Relaxed structures from a DFT study of W on Al's site in Al7BN8 (Cm)

They can include metastable forms and reference structures, such as a clean host or a free molecule. Learned potentials proposed many of the starting structures, and made any amorphous part.

A periodic cell (Al41B6N48W, charge -2, atomic moments summing to 0.9 μB), relaxed in r2SCAN:
96
Lattice="9.7657 0 0.0055 4.8829 -9.1373 0.0027 -0.0177 0 -10.5579" pbc="T T T"
Al 5.037 -0.011 -10.551
Al 14.548 -9.127 -10.455
Al 5.021 -6.076 -10.546
Al 9.789 -6.1 -10.545
N 12.907 -6.128 -10.512
Al 4.877 -3.044 -10.548
N 8.013 -3.05 -10.542
Al 9.892 -3.048 -10.517
N 3.157 -0.01 -10.527
N 5.614 -7.61 -9.741
Al 12.32 -7.702 -9.606
Al 7.461 -7.637 -9.622
N 10.402 -7.606 -9.649
Al 2.491 -4.623 -9.62
N 10.375 -4.599 -9.621
N 5.489 -4.54 -9.631
Al 7.373 -4.541 -9.64
N 5.509 -1.554 -9.647
Al 2.496 -1.491 -9.622
Al 7.405 -1.528 -9.632
N 10.397 -1.521 -9.635
W 4.644 -7.868 -7.992
Al 5.003 -1.518 -7.857
Al 9.722 -1.401 -7.87
N 8.006 -7.745 -7.776
Al 9.965 -7.588 -7.834
N 3.007 -4.592 -7.779
Al 4.924 -4.622 -7.844
N 7.889 -4.512 -7.803
Al 9.792 -4.493 -7.845
N 7.828 -1.859 -7.769
N 3.095 -1.372 -7.791
N 12.551 -7.203 -7.693
Al 7.497 -0.055 -7.115
B 7.414 -9.116 -6.971
N 5.517 -6.122 -6.988
Al 7.35 -6.144 -6.979
N 10.514 -5.975 -6.956
N 5.662 -3.092 -7.009
B 7.295 -3.116 -7.034
Al 2.463 -2.966 -6.979
N 10.384 -2.968 -7.004
N 5.615 -0.008 -7.004
B 12.144 -5.958 -6.944
N 0.974 -0.051 -6.937
N 7.933 -9.13 -5.352
N 7.854 -3.084 -5.383
Al 9.819 -9.133 -5.292
N 12.914 -9.132 -5.291
Al 4.873 -6.097 -5.284
N 12.734 -6.025 -5.34
Al 4.992 -3.06 -5.264
Al 9.751 -3.026 -5.283
Al 0.146 -0.005 -5.252
N 7.991 -6.099 -5.235
Al 9.858 -6.059 -5.226
N 3.114 -3.026 -5.242
N 10.39 -7.62 -4.367
Al 12.27 -7.628 -4.404
Al 7.361 -4.606 -4.356
N 5.505 -1.511 -4.374
Al 7.385 -1.504 -4.418
N 5.502 -7.594 -4.341
Al 7.384 -7.591 -4.348
N 5.481 -4.596 -4.343
Al 2.482 -4.507 -4.331
N 10.367 -4.515 -4.332
Al 2.503 -1.535 -4.35
N 10.389 -1.544 -4.33
N 12.808 -7.735 -2.566
Al 4.957 -7.645 -2.562
Al 9.845 -7.605 -2.589
Al 4.957 -4.559 -2.572
Al 9.842 -4.577 -2.56
Al 4.953 -1.545 -2.599
Al 9.837 -1.509 -2.557
N 7.919 -1.431 -2.585
N 7.928 -7.494 -2.503
N 7.927 -4.704 -2.512
N 3.042 -4.439 -2.49
N 3.04 -1.651 -2.505
N 5.681 -0.012 -1.785
B 7.327 -0.039 -1.777
N 5.718 -6.087 -1.741
B 7.358 -6.093 -1.712
N 10.443 -6.097 -1.715
Al 12.285 -6.119 -1.688
B 2.462 -3.053 -1.695
N 10.593 -3.05 -1.717
N 5.548 -3.045 -1.714
Al 7.391 -3.043 -1.708
N 0.643 -0.01 -1.675
Al 2.484 -0.004 -1.671
N 7.805 -0.049 -0.303
N 7.91 -6.083 -0.127
N 2.997 -3.058 -0.109

A periodic cell (Al41B6N48W, charge -2, atomic moments summing to 2.4 μB), relaxed in r2SCAN:
96
Lattice="9.7657 0 0.0055 4.8829 -9.1373 0.0027 -0.0177 0 -10.5579" pbc="T T T"
Al 9.776 -6.095 -10.551
Al 5.03 -6.098 -10.54
N 12.908 -6.113 -10.522
N 8.017 -3.054 -10.534
Al 9.895 -3.055 -10.528
Al 4.88 -3.046 -10.548
N 3.167 -0.025 -10.535
Al 5.035 -0.017 -10.546
Al 9.723 -0.005 -10.493
N 5.638 -7.636 -9.748
N 10.383 -7.6 -9.654
Al 7.462 -7.657 -9.622
Al 12.273 -7.651 -9.628
Al 2.491 -4.612 -9.626
N 10.375 -4.601 -9.624
N 5.484 -4.545 -9.633
Al 7.369 -4.546 -9.636
N 5.522 -1.556 -9.646
Al 2.503 -1.499 -9.628
Al 7.412 -1.539 -9.617
N 10.4 -1.532 -9.646
W 4.607 -7.792 -7.941
Al 5.007 -1.524 -7.857
Al 9.744 -1.409 -7.88
N 8.017 -7.751 -7.782
Al 9.961 -7.588 -7.829
N 3 -4.604 -7.783
Al 4.921 -4.594 -7.843
N 7.889 -4.503 -7.802
Al 9.785 -4.493 -7.847
N 7.838 -1.852 -7.754
N 3.113 -1.398 -7.807
N 12.485 -7.213 -7.698
Al 7.471 -0.067 -7.069
N 5.534 -6.071 -6.972
Al 7.365 -6.149 -6.983
N 10.496 -5.967 -6.955
N 5.67 -3.082 -6.999
B 7.3 -3.118 -7.016
Al 2.467 -2.975 -6.984
N 10.388 -2.974 -7.007
N 1.016 -0.07 -6.97
B 2.548 -0.004 -7.001
N 5.6 -0.013 -6.998
B 12.113 -5.951 -6.946
N 7.937 -9.135 -5.36
N 7.854 -3.087 -5.372
Al 5.015 -9.109 -5.31
Al 4.859 -6.102 -5.287
N 12.717 -6.033 -5.349
Al 4.989 -3.057 -5.256
Al 9.751 -3.021 -5.285
Al 4.933 -0.001 -5.285
N 8.007 -0.017 -5.258
N 7.991 -6.102 -5.233
Al 9.854 -6.06 -5.226
N 3.111 -3.026 -5.245
Al 7.382 -7.599 -4.357
N 10.386 -7.62 -4.361
Al 12.266 -7.636 -4.394
Al 7.355 -4.613 -4.356
Al 2.494 -1.53 -4.364
N 5.504 -1.514 -4.358
Al 7.382 -1.517 -4.386
N 10.379 -1.524 -4.353
N 5.502 -7.591 -4.346
N 5.476 -4.596 -4.341
Al 2.48 -4.509 -4.341
N 10.365 -4.514 -4.334
Al 4.961 -7.641 -2.573
Al 9.848 -7.607 -2.584
Al 4.957 -4.56 -2.571
Al 9.838 -4.575 -2.566
Al 4.954 -1.54 -2.588
Al 9.841 -1.508 -2.578
N 7.925 -1.425 -2.55
N 12.811 -7.735 -2.549
N 7.931 -7.497 -2.507
N 7.924 -4.704 -2.511
N 3.041 -4.437 -2.501
N 3.04 -1.651 -2.515
N 5.701 -0.008 -1.767
N 5.718 -6.089 -1.743
B 7.356 -6.096 -1.71
N 10.442 -6.093 -1.717
Al 12.285 -6.108 -1.695
B 2.466 -3.053 -1.706
N 5.549 -3.046 -1.712
Al 7.392 -3.047 -1.699
N 10.595 -3.048 -1.728
N 0.655 -0.011 -1.698
Al 2.496 -0.005 -1.679
B 7.344 -0.026 -1.748
N 7.84 -0.03 -0.243
N 7.905 -6.084 -0.126
N 3 -3.059 -0.118

A periodic cell (Al41B6N48W, atomic moments summing to 1 μB), relaxed in r2SCAN:
96
Lattice="9.7657 0 0.0055 4.8829 -9.1373 0.0027 -0.0177 0 -10.5579" pbc="T T T"
N 12.903 -6.094 -10.523
N 8.013 -3.051 -10.536
Al 4.864 -3.044 -10.55
Al 9.891 -3.047 -10.521
N 3.148 -0.014 -10.54
Al 5.025 -0.007 -10.54
N 5.571 -7.655 -9.768
Al 7.469 -7.638 -9.671
N 10.367 -7.586 -9.638
Al 12.262 -7.584 -9.619
Al 2.482 -4.595 -9.632
N 10.368 -4.593 -9.622
N 5.484 -4.549 -9.628
Al 7.368 -4.539 -9.639
N 5.489 -1.555 -9.637
Al 7.361 -1.572 -9.641
Al 2.497 -1.486 -9.624
N 10.375 -1.495 -9.617
W 4.972 -7.786 -7.933
Al 9.738 -1.513 -7.852
N 7.919 -7.734 -7.8
Al 9.875 -7.605 -7.84
N 3.008 -4.63 -7.792
Al 4.91 -4.563 -7.849
N 7.889 -4.471 -7.797
Al 9.807 -4.536 -7.845
N 7.849 -1.75 -7.787
Al 4.999 -1.504 -7.845
N 3.083 -1.382 -7.78
N 12.679 -7.302 -7.744
Al 12.373 -9.104 -7.054
N 10.482 -9.123 -6.998
N 5.472 -6.073 -6.953
Al 7.358 -6.099 -6.973
N 10.55 -6.041 -6.991
B 12.184 -6.017 -6.985
N 5.681 -3.061 -7.001
B 7.304 -3.063 -7.005
Al 2.476 -3.006 -6.973
N 10.397 -3.018 -6.994
B 2.546 -0.053 -6.954
N 0.964 -0.11 -6.932
N 12.724 -6.057 -5.356
N 7.855 -3.055 -5.39
N 3.036 -0.003 -5.382
Al 9.814 -9.133 -5.279
N 12.918 -9.129 -5.269
Al 5.001 -3.044 -5.25
Al 9.753 -3.042 -5.274
Al 4.843 -6.078 -5.233
N 8.001 -6.093 -5.25
Al 9.882 -6.077 -5.243
N 3.125 -3.038 -5.246
Al 0.133 -0.019 -5.21
N 5.504 -7.592 -4.354
Al 7.391 -7.587 -4.36
N 10.384 -7.628 -4.353
Al 12.26 -7.635 -4.372
Al 7.373 -4.599 -4.36
Al 2.513 -1.551 -4.351
N 5.508 -1.499 -4.355
Al 7.384 -1.492 -4.383
N 5.494 -4.584 -4.343
Al 2.479 -4.519 -4.346
N 10.366 -4.531 -4.341
N 10.395 -1.56 -4.335
Al 4.961 -7.632 -2.574
Al 9.846 -7.601 -2.577
Al 9.84 -4.577 -2.567
Al 4.956 -4.545 -2.575
Al 4.965 -1.534 -2.579
Al 9.842 -1.526 -2.571
N 12.81 -7.74 -2.522
N 7.928 -7.491 -2.514
N 7.925 -4.7 -2.516
N 3.041 -4.434 -2.505
N 3.049 -1.65 -2.511
N 7.926 -1.404 -2.53
N 5.715 -6.085 -1.75
N 10.592 -9.135 -1.743
B 7.352 -6.086 -1.73
N 10.437 -6.09 -1.711
Al 12.276 -6.095 -1.697
B 2.462 -3.047 -1.707
N 5.549 -3.043 -1.705
Al 7.389 -3.047 -1.703
N 10.594 -3.047 -1.718
N 0.662 -0.012 -1.722
Al 2.506 -0.006 -1.699
B 7.333 -0.003 -1.73
N 7.887 -6.08 -0.129
N 2.985 -3.044 -0.108
N 7.841 -0.01 -0.145
Al 5.024 -6.061 -0.015
Al 9.786 -6.081 0.004
Al 9.725 -0.044 -0.018

A periodic cell (Al41B6N48W, atomic moments summing to 2.3 μB), relaxed in r2SCAN:
96
Lattice="9.7657 0 0.0055 4.8829 -9.1373 0.0027 -0.0177 0 -10.5579" pbc="T T T"
Al 4.873 -3.035 -10.554
N 12.906 -6.092 -10.525
Al 9.899 -3.054 -10.529
N 8.02 -3.049 -10.536
N 3.145 -0.007 -10.535
Al 5.016 -0.004 -10.542
Al 9.731 -0.019 -10.525
N 5.573 -7.599 -9.766
Al 7.452 -7.633 -9.659
Al 12.242 -7.594 -9.663
N 10.362 -7.588 -9.635
Al 2.487 -4.598 -9.634
N 10.374 -4.598 -9.624
N 5.489 -4.532 -9.632
Al 7.374 -4.534 -9.641
Al 7.372 -1.564 -9.647
Al 2.502 -1.491 -9.634
N 5.494 -1.545 -9.634
N 10.398 -1.519 -9.638
W 4.817 -7.805 -7.946
Al 4.935 -4.567 -7.853
Al 4.97 -1.512 -7.851
Al 9.792 -1.502 -7.873
N 7.923 -7.742 -7.794
Al 9.853 -7.61 -7.841
N 3.018 -4.664 -7.788
N 7.903 -4.454 -7.799
Al 9.814 -4.533 -7.849
N 7.878 -1.712 -7.788
N 3.063 -1.391 -7.784
N 12.623 -7.363 -7.75
N 10.438 -9.133 -6.989
N 5.536 -6.078 -6.982
Al 7.384 -6.099 -6.977
N 10.545 -6.048 -6.99
B 12.161 -6.026 -6.967
N 5.694 -3.051 -7.007
B 7.321 -3.056 -7.002
Al 2.484 -3.022 -6.974
N 10.407 -3.02 -6.995
B 2.52 -0.036 -6.954
Al 7.4 -0.025 -6.996
N 0.921 -0.095 -6.905
N 12.737 -6.068 -5.375
N 7.863 -3.05 -5.394
N 3.021 -0.004 -5.374
Al 9.791 -9.134 -5.265
N 12.915 -9.132 -5.256
Al 4.871 -6.084 -5.26
Al 5.007 -3.041 -5.255
Al 9.761 -3.042 -5.274
N 8.008 -6.092 -5.245
Al 9.881 -6.08 -5.238
N 3.131 -3.039 -5.248
Al 0.138 -0.016 -5.194
Al 7.386 -7.583 -4.357
N 10.387 -7.63 -4.351
Al 12.264 -7.634 -4.364
N 5.498 -4.585 -4.356
Al 7.378 -4.596 -4.364
Al 2.491 -4.525 -4.353
N 5.509 -1.498 -4.353
Al 7.386 -1.497 -4.368
N 5.502 -7.585 -4.344
N 10.377 -4.535 -4.346
Al 2.508 -1.556 -4.349
N 10.391 -1.563 -4.325
Al 4.962 -7.629 -2.563
Al 9.846 -7.602 -2.574
Al 9.845 -4.577 -2.572
Al 4.961 -4.544 -2.585
Al 4.963 -1.531 -2.577
Al 9.845 -1.518 -2.556
N 12.811 -7.741 -2.521
N 7.929 -7.489 -2.513
N 7.929 -4.695 -2.52
N 3.047 -4.437 -2.512
N 3.048 -1.649 -2.51
N 7.928 -1.4 -2.527
N 5.721 -6.076 -1.758
N 10.594 -9.135 -1.742
B 7.357 -6.083 -1.728
N 10.441 -6.09 -1.714
Al 12.28 -6.092 -1.701
N 10.601 -3.051 -1.724
B 2.467 -3.048 -1.71
N 5.554 -3.041 -1.711
Al 7.394 -3.045 -1.703
N 0.66 -0.005 -1.702
Al 2.501 -0.002 -1.693
B 7.34 -0.005 -1.726
N 7.851 -0.01 -0.152
N 7.893 -6.075 -0.129
N 2.997 -3.049 -0.112
Al 9.785 -6.082 0
Al 5.032 -6.039 -0.023

A periodic cell (Al41B6N48W, charge +2, atomic moments summing to 0.9 μB), relaxed in r2SCAN:
96
Lattice="9.7657 0 0.0055 4.8829 -9.1373 0.0027 -0.0177 0 -10.5579" pbc="T T T"
N 12.899 -6.108 -10.522
N 8.013 -3.06 -10.534
Al 9.888 -3.058 -10.532
Al 4.859 -3.046 -10.547
N 3.143 -0.02 -10.546
Al 5.013 -0.018 -10.546
N 5.551 -7.691 -9.763
Al 12.237 -7.645 -9.754
Al 7.469 -7.642 -9.7
Al 7.359 -1.577 -9.66
N 10.365 -7.589 -9.627
Al 2.471 -4.618 -9.634
N 5.464 -4.564 -9.612
N 10.367 -4.6 -9.616
Al 7.359 -4.54 -9.65
N 5.489 -1.554 -9.628
Al 2.489 -1.492 -9.643
N 10.361 -1.496 -9.622
N 12.982 -7.87 -8.054
W 5.065 -7.683 -7.903
Al 9.8 -4.53 -7.862
Al 9.788 -1.598 -7.868
Al 4.971 -1.499 -7.856
N 7.875 -7.722 -7.798
Al 9.864 -7.597 -7.842
Al 4.929 -4.525 -7.843
N 7.895 -4.459 -7.8
N 7.895 -1.732 -7.795
N 3.062 -1.377 -7.79
N 2.998 -4.669 -7.728
N 10.437 -9.112 -6.989
Al 7.403 -6.062 -6.96
N 10.607 -6.025 -6.966
B 7.326 -3.058 -6.991
N 5.691 -3.038 -6.999
N 10.419 -3.049 -6.978
N 0.914 -0.086 -6.98
B 2.533 -0.052 -6.96
Al 7.388 -0.103 -6.998
N 5.501 -6.056 -6.942
Al 2.487 -2.97 -6.948
B 12.079 -5.677 -6.759
N 7.884 -9.131 -5.393
N 12.707 -6.013 -5.39
N 7.854 -3.048 -5.4
Al 9.778 -9.128 -5.261
N 12.899 -9.124 -5.274
Al 9.747 -3.043 -5.261
Al 4.844 -6.054 -5.208
N 8 -6.081 -5.243
Al 9.864 -6.074 -5.2
N 3.129 -3.024 -5.236
Al 5.006 -3.027 -5.24
Al 0.11 -0.015 -5.208
N 5.482 -7.579 -4.376
Al 7.376 -7.578 -4.357
N 10.371 -7.625 -4.351
Al 12.235 -7.638 -4.371
N 10.389 -1.553 -4.355
N 5.499 -1.486 -4.352
Al 7.373 -1.492 -4.367
N 5.489 -4.572 -4.342
Al 7.369 -4.586 -4.349
Al 2.471 -4.468 -4.295
N 10.367 -4.526 -4.33
Al 2.505 -1.539 -4.342
Al 4.951 -7.627 -2.585
Al 9.84 -7.605 -2.568
Al 9.828 -4.579 -2.554
Al 4.959 -4.542 -2.565
Al 4.958 -1.536 -2.571
Al 9.841 -1.532 -2.585
N 12.806 -7.73 -2.542
N 7.921 -7.488 -2.52
N 7.916 -4.702 -2.515
N 3.044 -4.431 -2.491
N 3.043 -1.657 -2.508
N 7.925 -1.41 -2.541
N 5.712 -6.09 -1.754
N 0.669 -0.012 -1.756
B 7.345 -6.088 -1.738
N 10.433 -6.092 -1.707
Al 12.271 -6.09 -1.705
B 2.456 -3.045 -1.704
N 5.546 -3.042 -1.697
Al 7.385 -3.049 -1.702
N 10.594 -3.047 -1.722
Al 2.508 -0.006 -1.711
N 5.71 -0.002 -1.746
B 7.335 -0.033 -1.749
N 7.859 -0.044 -0.192
N 7.876 -6.081 -0.126
N 2.979 -3.057 -0.087
Al 9.741 -0.071 -0.072
Al 5.02 -6.07 -0.025
Al 9.774 -6.082 -0.001

A periodic cell (Al41B6N48W, charge +3), relaxed in r2SCAN:
96
Lattice="9.7657 0 0.0055 4.8829 -9.1373 0.0027 -0.0177 0 -10.5579" pbc="T T T"
Al 5.007 -6.088 -10.543
N 12.894 -6.083 -10.538
N 8.012 -3.059 -10.539
Al 9.891 -3.052 -10.539
N 3.198 -0.003 -10.534
Al 9.744 -0.001 -10.549
N 5.47 -7.648 -9.635
Al 7.326 -7.586 -9.602
N 10.392 -7.58 -9.631
Al 12.365 -7.553 -9.611
Al 2.482 -4.61 -9.629
N 10.37 -4.596 -9.627
N 5.487 -4.546 -9.629
Al 7.365 -4.533 -9.626
Al 2.442 -1.556 -9.604
N 5.507 -1.562 -9.632
Al 7.48 -1.59 -9.613
N 10.351 -1.49 -9.632
N 7.919 -7.734 -7.812
Al 4.954 -7.61 -7.831
Al 9.811 -7.607 -7.772
N 12.8 -7.497 -7.789
N 3.027 -4.709 -7.797
Al 4.94 -4.594 -7.847
Al 9.824 -4.547 -7.845
N 7.912 -4.436 -7.794
N 7.915 -1.648 -7.791
Al 4.928 -1.536 -7.772
Al 9.836 -1.531 -7.828
N 3.036 -1.409 -7.815
N 5.539 -6.097 -6.992
Al 7.373 -6.074 -6.969
N 10.586 -6.084 -7.02
B 12.219 -6.08 -6.983
Al 2.491 -3.069 -6.973
N 5.704 -3.057 -7.022
B 7.336 -3.065 -6.985
N 10.422 -3.043 -6.989
N 0.829 -0.001 -7.012
B 2.437 -0.003 -6.981
N 5.537 -0.002 -7.006
Al 7.382 -0.003 -6.972
N 12.739 -6.093 -5.398
N 7.856 -3.052 -5.399
N 2.977 -0.002 -5.418
Al 4.872 -6.092 -5.277
N 8.027 -6.096 -5.255
Al 9.9 -6.077 -5.259
Al 5.016 -3.064 -5.261
Al 9.755 -3.05 -5.274
N 3.142 -3.047 -5.258
Al 0.121 -0.001 -5.255
Al 4.875 -0.004 -5.276
N 8.016 -0.003 -5.256
N 5.487 -7.592 -4.355
Al 7.359 -7.581 -4.395
N 10.382 -7.641 -4.369
Al 12.265 -7.649 -4.38
N 5.497 -4.6 -4.355
Al 7.376 -4.608 -4.37
Al 2.494 -4.537 -4.374
N 10.381 -4.541 -4.352
Al 2.475 -1.561 -4.399
N 5.499 -1.501 -4.369
Al 7.382 -1.493 -4.382
N 10.369 -1.549 -4.353
Al 4.9 -1.612 -2.65
Al 4.974 -7.62 -2.583
Al 9.786 -7.53 -2.65
Al 4.956 -4.569 -2.592
Al 9.839 -4.573 -2.589
Al 9.858 -1.52 -2.58
N 12.807 -7.774 -2.506
N 7.905 -7.491 -2.526
N 7.919 -4.702 -2.513
N 3.036 -4.441 -2.516
N 3.018 -1.654 -2.53
N 7.926 -1.371 -2.507
Al 2.482 -0.003 -1.781
N 5.668 -0.002 -1.779
B 7.486 -0.005 -1.789
N 5.707 -6.087 -1.735
B 7.32 -6.072 -1.734
N 10.424 -6.103 -1.714
Al 12.27 -6.093 -1.703
B 2.437 -3.071 -1.737
Al 7.385 -3.05 -1.704
N 10.589 -3.053 -1.732
N 5.54 -3.039 -1.715
N 0.663 -0.001 -1.698
N 7.863 -6.104 -0.108
N 2.98 -3.04 -0.111
N 7.812 -0.004 -0.112
Al 9.737 -6.012 -0.029
Al 4.853 -3.13 -0.03
W 5.09 -0.003 -0.004

A periodic cell (Al41B6N48W, charge +1, atomic moments summing to 1.7 μB), relaxed in r2SCAN:
96
Lattice="9.7657 0 0.0055 4.8829 -9.1373 0.0027 -0.0177 0 -10.5579" pbc="T T T"
Al 5.01 -6.105 -10.54
N 12.899 -6.08 -10.538
N 8.016 -3.062 -10.54
Al 9.893 -3.037 -10.537
N 3.15 -0.003 -10.512
Al 9.708 -0.001 -10.547
N 5.469 -7.655 -9.635
Al 7.36 -7.645 -9.633
N 10.385 -7.459 -9.565
Al 12.292 -7.524 -9.591
Al 2.475 -4.6 -9.642
N 5.483 -4.567 -9.634
N 10.366 -4.574 -9.632
Al 7.358 -4.543 -9.639
N 5.502 -1.683 -9.568
Al 7.409 -1.618 -9.595
Al 2.477 -1.497 -9.635
N 10.35 -1.486 -9.632
Al 4.943 -4.592 -7.856
Al 9.826 -4.549 -7.853
N 7.9 -7.739 -7.792
Al 4.955 -7.608 -7.844
Al 9.8 -7.599 -7.797
N 12.804 -7.488 -7.774
N 3.026 -4.698 -7.8
N 7.91 -4.446 -7.798
N 7.92 -1.656 -7.778
Al 4.919 -1.542 -7.8
Al 9.837 -1.533 -7.841
N 3.019 -1.405 -7.794
N 5.535 -6.095 -6.989
Al 7.37 -6.088 -6.973
N 10.585 -6.074 -7.005
B 12.216 -6.079 -6.98
Al 2.487 -3.056 -6.975
N 5.702 -3.066 -7.007
B 7.333 -3.065 -6.983
N 10.417 -3.046 -6.986
N 0.818 -0.001 -7.011
B 2.439 -0.004 -6.989
N 5.533 -0.001 -7.015
Al 7.377 -0.003 -6.979
N 12.744 -6.085 -5.394
N 7.861 -3.059 -5.397
N 2.98 -0.003 -5.405
Al 4.876 -6.095 -5.275
N 8.017 -6.092 -5.252
Al 9.89 -6.076 -5.259
N 3.134 -3.05 -5.254
Al 5.008 -3.065 -5.26
Al 9.759 -3.047 -5.272
Al 0.121 -0.002 -5.259
Al 4.877 -0.002 -5.288
N 8.012 -0.003 -5.257
N 5.496 -7.594 -4.36
Al 7.37 -7.588 -4.379
N 10.38 -7.632 -4.384
Al 12.262 -7.641 -4.383
N 5.496 -4.601 -4.352
Al 7.376 -4.607 -4.361
Al 2.493 -4.536 -4.364
Al 2.486 -1.555 -4.381
N 5.498 -1.508 -4.385
Al 7.38 -1.502 -4.386
N 10.378 -1.547 -4.357
N 10.379 -4.54 -4.35
Al 4.978 -7.625 -2.584
Al 9.803 -7.563 -2.638
Al 4.957 -4.565 -2.582
Al 9.84 -4.577 -2.58
Al 4.92 -1.579 -2.639
Al 9.862 -1.517 -2.582
N 12.826 -7.75 -2.534
N 7.91 -7.495 -2.524
N 7.922 -4.696 -2.514
N 3.039 -4.449 -2.517
N 3.026 -1.65 -2.527
N 7.945 -1.394 -2.536
N 5.773 -0.001 -1.921
B 7.39 -0.004 -1.854
N 5.71 -6.09 -1.738
B 7.329 -6.085 -1.718
N 10.424 -6.104 -1.713
Al 12.271 -6.102 -1.702
B 2.446 -3.06 -1.72
N 10.592 -3.05 -1.735
N 5.54 -3.037 -1.715
Al 7.388 -3.042 -1.704
N 0.653 -0.002 -1.697
Al 2.505 -0.004 -1.693
N 7.854 -6.094 -0.121
N 2.97 -3.049 -0.123
N 7.751 -0.003 -0.105
Al 9.734 -6.031 -0.009
Al 4.851 -3.11 -0.011
W 5.28 -0.003 -0.023

A periodic cell (Al41B6N48W, charge -1), relaxed in r2SCAN:
96
Lattice="9.7657 0 0.0055 4.8829 -9.1373 0.0027 -0.0177 0 -10.5579" pbc="T T T"
Al 4.989 -6.142 -10.528
N 12.877 -6.134 -10.521
N 7.994 -3.019 -10.523
Al 9.871 -3.012 -10.526
N 3.179 -0.01 -10.481
W 5.456 -0.006 -10.516
N 5.506 -7.667 -9.628
Al 7.413 -7.66 -9.629
Al 12.188 -7.629 -9.605
N 5.464 -4.601 -9.641
N 10.347 -4.552 -9.638
Al 12.219 -4.638 -9.645
Al 7.337 -4.517 -9.647
Al 2.529 -1.496 -9.631
Al 7.304 -1.524 -9.609
N 10.388 -1.487 -9.626
N 10.307 -7.373 -9.519
N 5.425 -1.78 -9.524
Al 4.95 -7.609 -7.858
Al 4.935 -4.587 -7.864
Al 9.818 -4.567 -7.862
Al 9.831 -1.545 -7.856
N 7.884 -7.754 -7.75
Al 9.787 -7.603 -7.798
N 12.805 -7.472 -7.772
N 3.016 -4.697 -7.801
N 7.901 -4.459 -7.8
N 7.919 -1.683 -7.776
Al 4.906 -1.551 -7.802
N 3.003 -1.403 -7.752
N 5.525 -6.093 -6.987
Al 7.36 -6.096 -6.97
N 10.577 -6.075 -6.978
B 12.214 -6.093 -6.99
Al 2.476 -3.06 -6.972
N 5.695 -3.077 -6.981
B 7.329 -3.062 -6.994
N 10.407 -3.06 -6.985
N 0.803 -0.008 -7.009
B 2.431 -0.011 -6.985
N 5.509 -0.008 -6.99
Al 7.354 -0.008 -7.036
N 12.745 -6.087 -5.394
N 7.862 -3.069 -5.397
N 2.98 -0.01 -5.378
Al 4.875 -6.101 -5.274
Al 9.758 -3.053 -5.271
Al 0.113 -0.008 -5.267
Al 4.877 -0.009 -5.266
N 8 -0.009 -5.287
N 8.011 -6.094 -5.242
Al 9.885 -6.083 -5.24
N 3.128 -3.061 -5.245
Al 5.003 -3.071 -5.243
N 5.508 -7.601 -4.372
Al 7.382 -7.597 -4.359
N 10.377 -7.635 -4.361
Al 12.261 -7.648 -4.396
Al 7.375 -4.607 -4.351
Al 2.492 -4.548 -4.353
Al 2.498 -1.559 -4.361
N 10.39 -1.553 -4.37
N 5.494 -1.519 -4.364
Al 7.379 -1.508 -4.399
N 5.494 -4.611 -4.342
N 10.378 -4.543 -4.339
N 12.863 -7.729 -2.586
Al 4.998 -7.633 -2.592
Al 9.829 -7.599 -2.58
Al 4.957 -4.57 -2.569
Al 9.84 -4.583 -2.566
Al 4.946 -1.555 -2.583
Al 9.882 -1.521 -2.589
N 7.981 -1.427 -2.588
N 7.926 -7.498 -2.514
N 7.923 -4.691 -2.51
N 3.041 -4.465 -2.513
N 3.043 -1.657 -2.517
N 5.856 -0.008 -1.912
B 7.454 -0.01 -1.869
N 5.706 -6.1 -1.736
B 7.328 -6.084 -1.699
N 10.431 -6.101 -1.705
Al 12.279 -6.13 -1.693
B 2.446 -3.072 -1.701
N 5.548 -3.052 -1.707
N 10.589 -3.053 -1.732
Al 7.396 -3.026 -1.695
N 0.698 -0.008 -1.721
Al 2.553 -0.009 -1.644
N 7.888 -0.007 -0.28
N 7.833 -6.07 -0.134
N 2.95 -3.086 -0.138
Al 9.709 -6.032 -0.001
Al 4.826 -3.122 -0.003
Al 9.766 -0.008 -0.006
